Relaxed point defects in GaSnO3 (P-31m)

Each is one defect in a periodic cell, named by the atoms that it adds and removes. Nearby atoms may have rearranged, and its site needn't be the most stable one. Unless it was free, the lattice is the bulk crystal's, which may come from another functional.

One Ga vacancy (Ga15O48Sn16, charge +1, atomic moments summing to 3.4 μB), loosely relaxed in r2SCAN:
79
Lattice="-5.1096 -8.8501 0 -10.2192 0 0 0 0 -12.9984" pbc="T T T"
Ga -10.215 -5.925 -12.996
Ga -7.659 -1.484 -12.969
Ga -12.84 -7.393 -12.937
O -5.882 -7.343 -12.106
O -8.491 -6.023 -11.973
O -11.123 -7.286 -11.905
O -10.894 -4.449 -11.879
O -8.579 -2.865 -11.91
O -3.454 -2.877 -11.949
O -11.142 -1.613 -11.916
O -5.989 -1.61 -11.921
O -3.241 -0.001 -11.912
O -5.761 -4.388 -11.801
O -8.339 -0.044 -11.828
O -13.543 -6.116 -11.571
Sn -7.633 -4.437 -11.165
Sn -12.696 -4.328 -11.076
Sn -10.199 -0.042 -11.148
Sn -5.078 -0.031 -11.134
Sn -10.209 -8.844 -8.354
Sn -7.664 -4.419 -8.357
Sn -5.12 -8.827 -8.35
Sn -2.549 -4.402 -8.307
O -12.04 -8.833 -7.602
O -6.946 -8.836 -7.587
O -9.304 -7.253 -7.596
O -4.194 -7.252 -7.593
O -11.856 -5.997 -7.588
O -6.748 -6.001 -7.597
O -9.496 -4.409 -7.598
O -4.386 -4.411 -7.592
O -6.749 -2.832 -7.607
O -1.636 -2.811 -7.58
O -9.308 -1.562 -7.606
O -4.188 -1.575 -7.584
Ga -12.769 -7.367 -6.502
Ga -7.668 -7.366 -6.496
Ga -10.218 -5.894 -6.499
Ga -5.109 -5.891 -6.5
Ga -10.217 -2.924 -6.501
Ga -5.108 -2.934 -6.499
Ga -7.661 -1.454 -6.522
Ga -2.556 -1.455 -6.476
O -13.491 -8.836 -5.409
O -8.397 -8.834 -5.396
O -11.133 -7.251 -5.402
O -6.024 -7.25 -5.404
O -8.579 -5.995 -5.412
O -3.469 -5.999 -5.404
O -10.94 -4.408 -5.405
O -5.832 -4.412 -5.413
O -8.581 -2.811 -5.424
O -3.466 -2.835 -5.395
O -6.029 -1.576 -5.413
O -0.908 -1.561 -5.394
Sn -7.667 -4.401 -4.691
Sn -10.23 -8.843 -4.644
Sn -5.097 -8.825 -4.646
Sn -12.769 -4.42 -4.641
Sn -7.748 -4.319 -1.926
Sn -5.136 -0.017 -1.864
Sn -2.593 -4.44 -1.834
Sn -10.231 -0.031 -1.844
O -6.896 -6.1 -1.402
O -4.473 -4.383 -1.235
O -1.874 -0.033 -1.167
O -12.078 -8.843 -1.076
O -9.297 -7.276 -1.098
O -9.542 -4.448 -1.114
O -11.861 -2.865 -1.094
O -6.773 -2.858 -1.069
O -9.299 -1.612 -1.083
O -4.224 -1.597 -1.081
O -11.95 -6.013 -1.003
O -4.328 -7.333 -0.882
Ga -7.59 -7.393 -0.039
Ga -10.221 -2.966 -0.001
Ga -5.111 -3.027 -0.02
Ga -2.559 -1.484 -0.032

One Ga vacancy (Ga15O48Sn16, charge -1, atomic moments summing to 1.7 μB), loosely relaxed in r2SCAN:
79
Lattice="-5.1096 -8.8501 0 -10.2192 0 0 0 0 -12.9984" pbc="T T T"
Ga -12.857 -7.331 -12.975
Ga -7.576 -7.33 -12.997
O -3.455 -2.883 -11.954
O -11.124 -7.277 -11.919
O -8.565 -5.987 -11.939
O -10.939 -4.425 -11.892
O -8.585 -2.844 -11.898
O -11.135 -1.593 -11.893
O -6.017 -1.596 -11.923
O -8.415 -0.017 -11.922
O -3.279 -0.007 -11.914
O -6.164 -7.271 -11.701
O -13.62 -6.142 -11.685
O -5.772 -4.322 -11.745
Sn -5.124 -8.829 -11.153
Sn -12.788 -4.46 -11.159
Sn -7.635 -4.429 -11.172
Sn -5.107 -0.01 -11.169
Sn -7.661 -4.427 -8.354
Sn -2.55 -4.418 -8.368
Sn -10.214 0 -8.37
Sn -5.107 -0.002 -8.37
O -12.042 -8.849 -7.594
O -14.414 -7.272 -7.584
O -9.304 -7.27 -7.596
O -11.858 -6.005 -7.59
O -6.747 -6.009 -7.589
O -9.491 -4.424 -7.593
O -4.375 -4.423 -7.588
O -11.856 -2.838 -7.588
O -6.746 -2.839 -7.595
O -9.302 -1.58 -7.587
O -4.193 -1.581 -7.594
O -1.822 0 -7.588
Ga -12.772 -7.373 -6.499
Ga -7.662 -7.375 -6.499
Ga -10.217 -5.9 -6.501
Ga -5.105 -5.899 -6.499
Ga -5.105 -2.951 -6.499
Ga -10.216 -2.948 -6.499
Ga -7.663 -1.474 -6.499
Ga -2.551 -1.474 -6.497
O -11.129 -7.268 -5.404
O -6.021 -7.268 -5.409
O -13.682 -6.005 -5.41
O -8.575 -6.006 -5.411
O -10.939 -4.425 -5.409
O -5.838 -4.424 -5.414
O -8.574 -2.841 -5.411
O -3.463 -2.843 -5.407
O -11.13 -1.581 -5.404
O -6.019 -1.581 -5.406
O -8.387 0.001 -5.403
O -3.283 0 -5.402
Sn -5.108 -8.848 -4.632
Sn -12.765 -4.426 -4.632
Sn -7.661 -4.422 -4.633
Sn -5.109 0 -4.629
Sn -15.311 -8.827 -1.839
Sn -10.223 -8.849 -1.83
Sn -7.653 -4.45 -1.844
Sn -2.592 -4.429 -1.837
O -6.821 -6.131 -1.295
O -4.47 -4.306 -1.321
O -14.295 -7.271 -1.245
O -12.049 -8.846 -1.074
O -9.302 -7.268 -1.083
O -9.501 -4.426 -1.108
O -6.773 -2.859 -1.074
O -11.856 -2.842 -1.108
O -9.307 -1.592 -1.101
O -4.196 -1.578 -1.085
O -1.796 -0.004 -1.061
O -11.884 -5.984 -1.049
Ga -10.22 -5.896 0
Ga -10.222 -2.954 -0.001
Ga -5.109 -3.049 -0.025
Ga -7.672 -1.482 0
Ga -2.55 -1.482 -0.002

One Ga vacancy (Ga15O48Sn16, charge -3), loosely relaxed in r2SCAN:
79
Lattice="-5.1096 -8.8501 0 -10.2192 0 0 0 0 -12.9984" pbc="T T T"
O -11.123 -7.268 -11.918
O -8.571 -5.97 -11.936
O -10.94 -4.42 -11.887
O -3.437 -2.869 -11.938
O -8.586 -2.844 -11.888
O -11.128 -1.594 -11.887
O -6.028 -1.577 -11.92
O -8.428 -0.018 -11.937
O -3.285 -0.012 -11.92
O -6.197 -7.259 -11.681
O -13.608 -6.167 -11.676
O -5.74 -4.28 -11.673
Sn -5.15 -8.785 -11.197
Sn -12.812 -4.496 -11.196
Sn -7.585 -4.426 -11.189
Sn -5.109 -0.002 -11.209
Sn -7.668 -4.43 -8.409
Sn -2.555 -4.42 -8.401
Sn -10.212 -0.003 -8.401
Sn -5.108 -0.002 -8.395
O -14.418 -7.277 -7.583
O -9.308 -7.274 -7.594
O -11.862 -6.002 -7.588
O -6.755 -6 -7.582
O -9.486 -4.426 -7.588
O -4.371 -4.424 -7.583
O -6.754 -2.85 -7.589
O -1.642 -2.845 -7.588
O -9.305 -1.581 -7.587
O -4.198 -1.578 -7.592
O -6.928 -0.001 -7.593
O -1.819 -0.001 -7.589
Ga -12.777 -7.373 -6.499
Ga -7.659 -7.373 -6.499
Ga -10.218 -5.897 -6.5
Ga -5.109 -5.9 -6.498
Ga -10.218 -2.951 -6.5
Ga -5.109 -2.956 -6.499
Ga -7.666 -1.478 -6.5
Ga -2.551 -1.477 -6.499
O -11.128 -7.274 -5.407
O -6.018 -7.277 -5.415
O -13.681 -6 -5.415
O -8.573 -6.001 -5.41
O -10.948 -4.426 -5.411
O -5.847 -4.425 -5.414
O -8.575 -2.846 -5.412
O -3.463 -2.849 -5.41
O -11.131 -1.581 -5.412
O -6.018 -1.577 -5.406
O -8.397 -0.002 -5.41
O -3.289 -0.001 -5.406
Sn -12.768 -4.429 -4.595
Sn -7.663 -4.42 -4.589
Sn -5.109 0 -4.601
Sn -0.004 -0.004 -4.597
Sn -15.285 -8.789 -1.805
Sn -7.628 -4.496 -1.813
Sn -2.63 -4.425 -1.806
Sn -5.108 -0.004 -1.791
O -14.242 -7.262 -1.319
O -6.829 -6.163 -1.317
O -4.474 -4.284 -1.318
O -9.315 -7.268 -1.081
O -11.866 -5.972 -1.061
O -9.497 -4.42 -1.112
O -6.781 -2.873 -1.061
O -11.848 -2.843 -1.111
O -9.306 -1.597 -1.111
O -4.188 -1.58 -1.083
O -6.933 -0.013 -1.081
O -1.789 -0.016 -1.063
Ga -12.889 -7.312 0
Ga -7.55 -7.311 -0.002
Ga -10.219 -5.896 0.001
Ga -5.109 -3.087 0
Ga -10.218 -2.953 0.001
Ga -7.668 -1.482 0
Ga -2.548 -1.481 -0.002

One Ga vacancy (Ga15O48Sn16, charge -2, atomic moments summing to 0.9 μB), loosely relaxed in r2SCAN:
79
Lattice="-5.1096 -8.8501 0 -10.2192 0 0 0 0 -12.9984" pbc="T T T"
Ga -12.871 -7.318 -12.985
Ga -7.565 -7.321 -12.997
Ga -2.548 -1.481 -12.995
O -11.111 -7.277 -11.923
O -8.561 -5.972 -11.944
O -10.939 -4.423 -11.892
O -3.447 -2.879 -11.941
O -8.587 -2.837 -11.891
O -11.129 -1.588 -11.889
O -6.016 -1.588 -11.919
O -8.418 -0.016 -11.928
O -3.275 -0.003 -11.906
O -6.185 -7.266 -11.676
O -13.615 -6.158 -11.68
O -5.777 -4.317 -11.731
Sn -5.127 -8.81 -11.163
Sn -12.801 -4.488 -11.166
Sn -7.621 -4.419 -11.155
Sn -5.105 -0.008 -11.177
Sn -7.666 -4.428 -8.382
Sn -2.553 -4.42 -8.387
Sn -10.214 -0.004 -8.375
Sn -5.107 -0.002 -8.386
O -14.417 -7.274 -7.585
O -9.307 -7.273 -7.595
O -11.86 -6.005 -7.591
O -6.753 -6.004 -7.586
O -9.489 -4.426 -7.591
O -4.374 -4.424 -7.587
O -6.751 -2.845 -7.591
O -1.641 -2.843 -7.59
O -9.303 -1.584 -7.589
O -4.197 -1.579 -7.594
O -6.93 0 -7.595
O -1.824 -0.001 -7.591
Ga -12.775 -7.373 -6.5
Ga -7.661 -7.375 -6.5
Ga -10.219 -5.898 -6.501
Ga -5.107 -5.9 -6.499
Ga -10.22 -2.952 -6.501
Ga -5.107 -2.954 -6.499
Ga -7.664 -1.476 -6.5
Ga -2.552 -1.478 -6.499
O -11.129 -7.273 -5.406
O -6.021 -7.273 -5.413
O -13.682 -6.004 -5.413
O -8.577 -6.006 -5.41
O -10.944 -4.427 -5.411
O -5.843 -4.425 -5.413
O -8.576 -2.842 -5.411
O -3.465 -2.846 -5.41
O -11.132 -1.583 -5.41
O -6.018 -1.579 -5.406
O -8.391 -0.001 -5.409
O -3.286 -0.001 -5.405
Sn -12.767 -4.428 -4.618
Sn -7.665 -4.421 -4.623
Sn -5.108 0 -4.615
Sn -0.002 -0.003 -4.625
Sn -15.296 -8.824 -1.837
Sn -10.219 -8.846 -1.818
Sn -7.638 -4.463 -1.839
Sn -2.619 -4.419 -1.826
O -14.291 -7.277 -1.26
O -6.821 -6.147 -1.312
O -4.474 -4.29 -1.321
O -12.043 -8.848 -1.077
O -9.299 -7.263 -1.091
O -11.878 -5.976 -1.059
O -9.494 -4.423 -1.109
O -6.776 -2.863 -1.068
O -11.851 -2.839 -1.106
O -9.3 -1.601 -1.106
O -4.19 -1.564 -1.077
O -1.784 -0.007 -1.052
Ga -10.219 -5.895 -0.003
Ga -5.106 -3.069 -0.016
Ga -10.22 -2.953 0.001
Ga -7.665 -1.479 0.001

One Sn vacancy (Ga16O48Sn15, charge -2), loosely relaxed in r2SCAN:
79
Lattice="-5.1096 -8.8501 0 -10.2192 0 0 0 0 -12.9984" pbc="T T T"
O -6.026 -7.279 -12.039
O -3.428 -5.928 -11.991
O -8.539 -2.928 -11.997
O -0.916 -1.579 -12.042
O -8.408 -0.004 -12.044
O -3.386 -0.004 -11.99
O -11.154 -7.236 -11.929
O -8.61 -6.036 -11.924
O -10.921 -4.434 -11.931
O -5.81 -4.419 -11.927
O -3.499 -2.819 -11.928
O -6.043 -1.617 -11.928
Sn -7.646 -4.47 -11.216
Sn -2.536 -4.383 -11.214
Sn -5.17 -0.002 -11.213
Sn -10.208 -8.848 -8.415
Sn -12.769 -4.427 -8.413
Sn -7.659 -4.42 -8.415
O -7.027 -8.847 -7.709
O -14.358 -7.181 -7.707
O -9.249 -1.663 -7.708
O -11.991 -8.847 -7.561
O -9.333 -7.261 -7.603
O -11.832 -5.977 -7.601
O -6.766 -5.964 -7.563
O -9.47 -4.454 -7.599
O -4.361 -4.391 -7.6
O -11.876 -2.881 -7.564
O -6.723 -2.868 -7.601
O -4.223 -1.584 -7.601
Sn -15.321 -8.847 -7.197
Ga -7.687 -7.377 -6.552
Ga -10.192 -2.971 -6.55
Ga -7.646 -1.501 -6.55
Ga -2.578 -1.467 -6.552
Ga -12.755 -7.343 -6.549
Ga -10.212 -5.897 -6.489
Ga -5.082 -5.874 -6.549
Ga -5.103 -2.948 -6.489
O -13.726 -8.848 -5.632
O -5.899 -7.467 -5.633
O -11.009 -1.379 -5.634
O -8.398 -8.847 -5.437
O -11.155 -7.259 -5.393
O -13.673 -5.994 -5.435
O -8.56 -6.034 -5.395
O -10.92 -4.399 -5.392
O -5.811 -4.446 -5.391
O -8.564 -2.85 -5.435
O -3.45 -2.81 -5.395
O -6.045 -1.586 -5.393
Sn -10.21 -8.848 -4.648
Sn -12.768 -4.423 -4.65
Sn -7.659 -4.421 -4.647
Sn -10.21 0 -4.102
Sn -2.595 -4.483 -1.87
Sn -7.703 -4.373 -1.872
Sn -5.052 -0.002 -1.872
O -9.297 -7.226 -1.171
O -11.839 -6.048 -1.174
O -9.546 -4.436 -1.178
O -4.436 -4.421 -1.174
O -6.728 -2.809 -1.175
O -4.187 -1.629 -1.173
O -4.215 -7.286 -1.081
O -6.803 -5.934 -1.136
O -1.693 -2.919 -1.143
O -9.323 -1.568 -1.085
O -6.858 -0.002 -1.145
O -1.817 -0.002 -1.08
Ga -12.782 -7.381 -0.059
Ga -7.67 -7.377 -0.054
Ga -5.12 -5.905 -0.055
Ga -10.229 -2.951 -0.062
Ga -7.672 -1.474 -0.061
Ga -2.561 -1.479 -0.057
Ga -10.226 -5.902 -0.046
Ga -5.117 -2.952 -0.046
Sn -0.009 -0.003 -0.033

One Sn vacancy (Ga16O48Sn15, charge -4), loosely relaxed in r2SCAN:
79
Lattice="-5.1096 -8.8501 0 -10.2192 0 0 0 0 -12.9984" pbc="T T T"
Ga -12.776 -7.36 -12.812
Ga -7.681 -7.39 -12.813
Ga -5.089 -5.891 -12.812
Ga -10.199 -2.967 -12.814
Ga -7.666 -1.498 -12.812
Ga -2.572 -1.467 -12.815
O -11.027 -7.164 -12.104
O -8.731 -5.982 -12.089
O -10.9 -4.58 -12.092
O -5.788 -4.278 -12.091
O -3.623 -2.874 -12.09
O -5.916 -1.69 -12.104
O -13.56 -5.795 -11.899
O -8.451 -3.064 -11.899
O -3.53 -0.004 -11.899
O -6.345 -6.709 -11.571
O -11.454 -2.148 -11.576
O -7.747 -0.004 -11.574
Sn -7.466 -4.773 -11.226
Sn -2.359 -4.085 -11.231
Sn -5.498 -0.002 -11.221
Sn -5.113 -8.844 -8.688
Sn -10.255 -8.848 -8.419
Sn -7.646 -4.456 -8.422
Sn -2.536 -4.39 -8.417
O -12.046 -8.847 -7.554
O -9.31 -7.279 -7.639
O -11.87 -5.994 -7.637
O -9.477 -4.418 -7.638
O -4.368 -4.425 -7.636
O -6.762 -2.851 -7.64
O -4.199 -1.566 -7.638
O -6.868 -8.846 -7.464
O -4.233 -7.324 -7.467
O -6.753 -6.002 -7.544
O -1.643 -2.84 -7.548
O -9.342 -1.517 -7.47
Ga -10.219 -5.897 -6.552
Ga -5.111 -2.947 -6.552
Ga -12.807 -7.368 -6.503
Ga -7.653 -7.402 -6.497
Ga -5.09 -5.922 -6.499
Ga -10.199 -2.92 -6.503
Ga -7.698 -1.476 -6.505
Ga -2.543 -1.441 -6.499
O -11.142 -7.249 -5.451
O -6.032 -1.595 -5.452
O -8.449 -8.847 -5.386
O -8.591 -6.02 -5.447
O -3.442 -5.959 -5.387
O -10.927 -4.423 -5.448
O -5.819 -4.419 -5.447
O -8.552 -2.885 -5.389
O -3.481 -2.822 -5.447
O -13.454 -8.848 -5.272
O -6.048 -7.222 -5.268
O -0.937 -1.621 -5.27
Sn -10.285 -8.848 -4.627
Sn -5.109 -8.848 -4.619
Sn -7.635 -4.475 -4.631
Sn -2.523 -4.367 -4.637
Sn -7.621 -4.501 -1.845
Sn -12.731 -4.357 -1.84
Sn -5.199 -0.003 -1.84
Sn -10.215 -0.004 -1.698
O -9.245 -7.281 -1.296
O -11.895 -6.06 -1.298
O -4.402 -4.486 -1.29
O -9.512 -4.369 -1.29
O -6.787 -2.798 -1.295
O -4.134 -1.576 -1.297
O -6.708 -6.084 -1.118
O -11.817 -2.77 -1.125
O -7.035 -0.004 -1.133
O -4.245 -7.351 -0.748
O -9.353 -1.506 -0.748
O -1.73 -0.002 -0.75
Ga -10.218 -5.904 -0.29
Ga -5.109 -2.952 -0.29

One Sn vacancy (Ga16O48Sn15, charge -1, atomic moments summing to 0.8 μB), loosely relaxed in r2SCAN:
79
Lattice="-5.1096 -8.8501 0 -10.2192 0 0 0 0 -12.9984" pbc="T T T"
O -6.02 -7.283 -12.065
O -0.914 -1.575 -12.064
O -8.409 -0.001 -12.063
O -3.439 -5.946 -12.007
O -8.547 -2.909 -12.015
O -3.358 -0.001 -12.006
O -11.143 -7.244 -11.935
O -8.601 -6.025 -11.932
O -10.928 -4.434 -11.938
O -5.819 -4.419 -11.934
O -3.494 -2.827 -11.935
O -6.035 -1.608 -11.936
Sn -7.656 -4.45 -11.217
Sn -2.543 -4.4 -11.219
Sn -5.146 -0.002 -11.219
Sn -10.23 -8.849 -8.405
Sn -12.761 -4.411 -8.404
Sn -7.652 -4.437 -8.403
O -7.029 -8.849 -7.685
O -14.361 -7.182 -7.684
O -9.252 -1.665 -7.683
O -9.342 -7.268 -7.596
O -11.837 -5.969 -7.593
O -9.465 -4.457 -7.593
O -4.354 -4.389 -7.594
O -6.728 -2.877 -7.595
O -4.232 -1.579 -7.594
O -12.017 -8.849 -7.543
O -6.758 -5.984 -7.545
O -11.868 -2.864 -7.543
Sn -15.324 -8.848 -7.216
Ga -7.704 -7.379 -6.538
Ga -12.752 -7.332 -6.536
Ga -10.215 -5.898 -6.484
Ga -5.078 -5.863 -6.536
Ga -10.187 -2.984 -6.535
Ga -5.105 -2.949 -6.484
Ga -7.643 -1.515 -6.536
Ga -2.595 -1.467 -6.537
O -13.736 -8.849 -5.586
O -5.897 -7.476 -5.591
O -11.008 -1.373 -5.587
O -8.396 -8.848 -5.42
O -11.159 -7.259 -5.388
O -13.678 -5.998 -5.419
O -8.563 -6.036 -5.389
O -10.921 -4.401 -5.386
O -5.811 -4.447 -5.387
O -8.568 -2.849 -5.419
O -3.454 -2.81 -5.388
O -6.048 -1.588 -5.388
Sn -10.215 -8.849 -4.643
Sn -12.769 -4.422 -4.643
Sn -7.659 -4.425 -4.642
Sn -15.324 -8.847 -4.155
Sn -2.589 -4.478 -1.884
Sn -7.698 -4.376 -1.883
Sn -5.056 -0.001 -1.883
O -9.296 -7.229 -1.174
O -11.839 -6.043 -1.175
O -6.795 -5.942 -1.153
O -9.54 -4.435 -1.181
O -4.43 -4.419 -1.177
O -1.687 -2.91 -1.157
O -6.727 -2.81 -1.179
O -4.186 -1.623 -1.174
O -6.865 0 -1.157
O -4.217 -7.295 -1.11
O -9.327 -1.557 -1.114
O -1.803 -0.001 -1.109
Ga -12.762 -7.378 -0.069
Ga -7.677 -7.36 -0.069
Ga -5.126 -5.886 -0.07
Ga -10.233 -2.964 -0.078
Ga -7.655 -1.475 -0.076
Ga -2.567 -1.493 -0.069
Ga -10.223 -5.901 -0.049
Ga -5.115 -2.951 -0.049
Sn -0.003 -0.007 -0.042

One Sn vacancy (Ga16O48Sn15, charge -3, atomic moments summing to 0.8 μB), loosely relaxed in r2SCAN:
79
Lattice="-5.1096 -8.8501 0 -10.2192 0 0 0 0 -12.9984" pbc="T T T"
Ga -12.774 -7.357 -12.804
Ga -7.68 -7.386 -12.803
Ga -5.093 -5.891 -12.802
Ga -10.201 -2.965 -12.804
Ga -7.664 -1.497 -12.804
Ga -2.572 -1.467 -12.805
O -11.028 -7.16 -12.082
O -8.728 -5.976 -12.079
O -10.901 -4.575 -12.075
O -5.793 -4.279 -12.079
O -3.62 -2.876 -12.076
O -5.918 -1.693 -12.079
O -13.563 -5.795 -11.893
O -8.454 -3.058 -11.891
O -3.528 -0.002 -11.893
O -6.331 -6.735 -11.56
O -11.44 -2.119 -11.567
O -7.778 -0.002 -11.566
Sn -7.472 -4.76 -11.211
Sn -2.364 -4.095 -11.211
Sn -5.489 -0.001 -11.208
Sn -5.11 -8.848 -8.533
Sn -10.249 -8.849 -8.424
Sn -7.651 -4.448 -8.421
Sn -2.54 -4.398 -8.424
O -12.053 -8.848 -7.568
O -6.891 -8.849 -7.563
O -9.306 -7.279 -7.633
O -4.219 -7.306 -7.563
O -11.873 -5.999 -7.631
O -6.748 -6.011 -7.566
O -9.48 -4.416 -7.631
O -4.37 -4.43 -7.631
O -6.763 -2.847 -7.631
O -1.639 -2.836 -7.566
O -4.196 -1.567 -7.632
O -9.33 -1.539 -7.562
Ga -12.785 -7.372 -6.509
Ga -7.661 -7.383 -6.509
Ga -10.22 -5.898 -6.546
Ga -5.103 -5.906 -6.509
Ga -10.212 -2.94 -6.508
Ga -5.11 -2.948 -6.546
Ga -7.676 -1.475 -6.509
Ga -2.551 -1.464 -6.509
O -11.132 -7.261 -5.45
O -6.022 -1.586 -5.45
O -8.415 -8.848 -5.425
O -8.585 -6.008 -5.449
O -3.458 -5.988 -5.424
O -10.942 -4.427 -5.448
O -5.832 -4.419 -5.449
O -8.568 -2.859 -5.423
O -3.474 -2.838 -5.449
O -13.494 -8.849 -5.343
O -6.028 -7.259 -5.344
O -0.918 -1.588 -5.343
Sn -10.248 -8.849 -4.63
Sn -5.11 -8.848 -4.589
Sn -7.651 -4.448 -4.634
Sn -2.541 -4.399 -4.633
Sn -7.625 -4.494 -1.819
Sn -2.517 -4.361 -1.824
Sn -5.188 -0.001 -1.822
Sn -10.218 -0.002 -1.664
O -9.239 -7.281 -1.279
O -11.904 -6.062 -1.278
O -4.405 -4.49 -1.277
O -9.515 -4.362 -1.276
O -6.795 -2.791 -1.277
O -4.128 -1.572 -1.278
O -6.707 -6.086 -1.108
O -11.817 -2.772 -1.109
O -7.026 -0.003 -1.112
O -4.241 -7.344 -0.753
O -9.349 -1.51 -0.753
O -1.738 -0.001 -0.753
Ga -10.219 -5.902 -0.284
Ga -5.109 -2.951 -0.284

One Sn vacancy (Ga16O48Sn15, charge +1, atomic moments summing to 2.5 μB), loosely relaxed in r2SCAN:
79
Lattice="-5.1096 -8.8501 0 -10.2192 0 0 0 0 -12.9984" pbc="T T T"
O -5.996 -7.317 -12.115
O -11.1 -1.542 -12.101
O -8.446 -0.009 -12.101
O -8.454 -8.844 -11.985
O -3.444 -5.953 -11.988
O -8.538 -2.912 -11.987
O -11.141 -7.261 -11.944
O -8.587 -6.025 -11.941
O -10.942 -4.434 -11.94
O -5.818 -4.428 -11.942
O -3.472 -2.835 -11.944
O -6.019 -1.592 -11.938
Sn -10.24 -8.847 -11.176
Sn -7.647 -4.456 -11.178
Sn -2.549 -4.407 -11.178
Sn -7.654 -4.443 -8.397
Sn -2.544 -4.407 -8.391
Sn -5.13 0 -8.392
O -7.036 -8.849 -7.681
O -4.146 -7.18 -7.68
O -9.258 -1.664 -7.683
O -9.35 -7.272 -7.585
O -11.842 -5.966 -7.582
O -9.466 -4.46 -7.588
O -4.355 -4.388 -7.583
O -6.733 -2.882 -7.589
O -4.24 -1.577 -7.583
O -12.031 -8.849 -7.538
O -6.758 -5.994 -7.541
O -1.649 -2.855 -7.537
Sn -5.11 -8.848 -7.297
Ga -7.715 -7.378 -6.534
Ga -12.753 -7.327 -6.533
Ga -10.217 -5.898 -6.478
Ga -5.082 -5.857 -6.533
Ga -10.186 -2.99 -6.535
Ga -5.111 -2.95 -6.479
Ga -7.645 -1.523 -6.535
Ga -2.606 -1.468 -6.533
O -13.745 -8.849 -5.593
O -5.899 -7.482 -5.595
O -0.792 -1.371 -5.593
O -8.396 -8.849 -5.405
O -11.167 -7.257 -5.38
O -8.568 -6.039 -5.384
O -3.466 -6.003 -5.404
O -10.921 -4.4 -5.38
O -5.814 -4.449 -5.383
O -8.576 -2.845 -5.411
O -3.46 -2.807 -5.379
O -6.057 -1.591 -5.382
Sn -7.663 -4.426 -4.657
Sn -2.551 -4.419 -4.664
Sn -5.115 0 -4.664
Sn -10.218 -0.001 -4.245
Sn -12.776 -4.438 -1.896
Sn -7.682 -4.395 -1.89
Sn -5.098 -0.006 -1.897
O -9.322 -7.243 -1.173
O -11.849 -6.021 -1.162
O -9.521 -4.444 -1.165
O -4.396 -4.4 -1.174
O -6.72 -2.827 -1.164
O -4.191 -1.6 -1.161
O -6.915 -8.838 -1.117
O -4.219 -7.283 -1.119
O -6.775 -5.968 -1.131
O -1.655 -2.866 -1.135
O -9.307 -1.58 -1.123
O -6.909 -0.001 -1.136
Sn -10.21 -0.017 -0.181
Ga -7.725 -7.365 -0.082
Ga -12.756 -7.344 -0.058
Ga -5.09 -5.845 -0.084
Ga -2.593 -1.475 -0.055
Ga -10.225 -5.902 -0.036
Ga -10.196 -3.001 -0.05
Ga -5.106 -2.947 -0.036
Ga -7.632 -1.52 -0.05

One O vacancy (Ga16O47Sn16, charge +2), loosely relaxed in r2SCAN:
79
Lattice="-5.1096 -8.8501 0 -10.2192 0 0 0 0 -12.9984" pbc="T T T"
Ga -10.138 -5.863 -12.991
Ga -5.032 -5.913 -12.967
Ga -5.027 -2.987 -12.988
Ga -10.143 -2.936 -12.966
O -11.115 -7.296 -11.928
O -6.044 -7.241 -11.925
O -13.582 -6.063 -11.92
O -8.523 -6.003 -11.912
O -10.898 -4.418 -11.921
O -5.785 -4.431 -11.919
O -8.474 -2.789 -11.919
O -3.412 -2.846 -11.91
O -6.005 -1.553 -11.926
O -0.93 -1.605 -11.924
O -3.089 -0.001 -11.674
Sn -12.722 -4.441 -11.132
Sn -7.612 -4.41 -11.132
Sn -5.074 0.001 -11.104
Sn -6.225 -8.849 -10.818
Sn -7.689 -4.432 -8.344
Sn -2.58 -4.42 -8.344
Sn -5.136 0 -8.314
Sn -0.076 -0.001 -8.225
O -4.216 -7.245 -7.657
O -9.325 -1.608 -7.657
O -9.338 -7.261 -7.581
O -11.888 -6.009 -7.597
O -6.786 -6.028 -7.597
O -9.521 -4.426 -7.605
O -4.412 -4.424 -7.604
O -6.779 -2.843 -7.597
O -1.678 -2.824 -7.597
O -4.228 -1.59 -7.581
O -6.977 0 -7.609
O -1.938 -0.001 -7.575
Ga -12.804 -7.373 -6.519
Ga -7.712 -7.372 -6.463
Ga -10.252 -5.894 -6.505
Ga -5.144 -5.896 -6.519
Ga -10.254 -2.955 -6.518
Ga -5.142 -2.957 -6.504
Ga -7.694 -1.478 -6.519
Ga -2.602 -1.48 -6.463
O -11.181 -7.257 -5.4
O -6.037 -7.286 -5.43
O -8.621 -6.01 -5.394
O -3.512 -6.028 -5.421
O -10.97 -4.42 -5.418
O -5.859 -4.431 -5.418
O -8.623 -2.822 -5.421
O -3.512 -2.84 -5.393
O -6.07 -1.593 -5.4
O -0.927 -1.564 -5.43
O -8.44 -0.001 -5.449
O -3.317 -0.001 -5.355
Sn -7.698 -4.409 -4.699
Sn -2.588 -4.441 -4.694
Sn -5.166 0 -4.673
Sn -0.02 0 -4.63
Sn -7.593 -4.461 -1.932
Sn -12.703 -4.387 -1.936
Sn -5.102 -0.001 -1.869
Sn -10.202 -0.002 -1.829
O -11.724 -5.963 -1.195
O -6.643 -6.016 -1.154
O -6.614 -2.887 -1.193
O -11.754 -2.832 -1.155
O -9.372 -4.399 -1.061
O -4.26 -4.45 -1.061
O -1.827 0 -1.082
O -14.353 -7.338 -0.986
O -9.283 -7.313 -1.028
O -9.241 -1.515 -0.987
O -4.173 -1.537 -1.023
O -6.943 0 -1.016
Ga -12.639 -7.227 -0.158
Ga -7.528 -1.623 -0.156
Ga -7.61 -7.304 -0.093
Ga -2.499 -1.544 -0.09
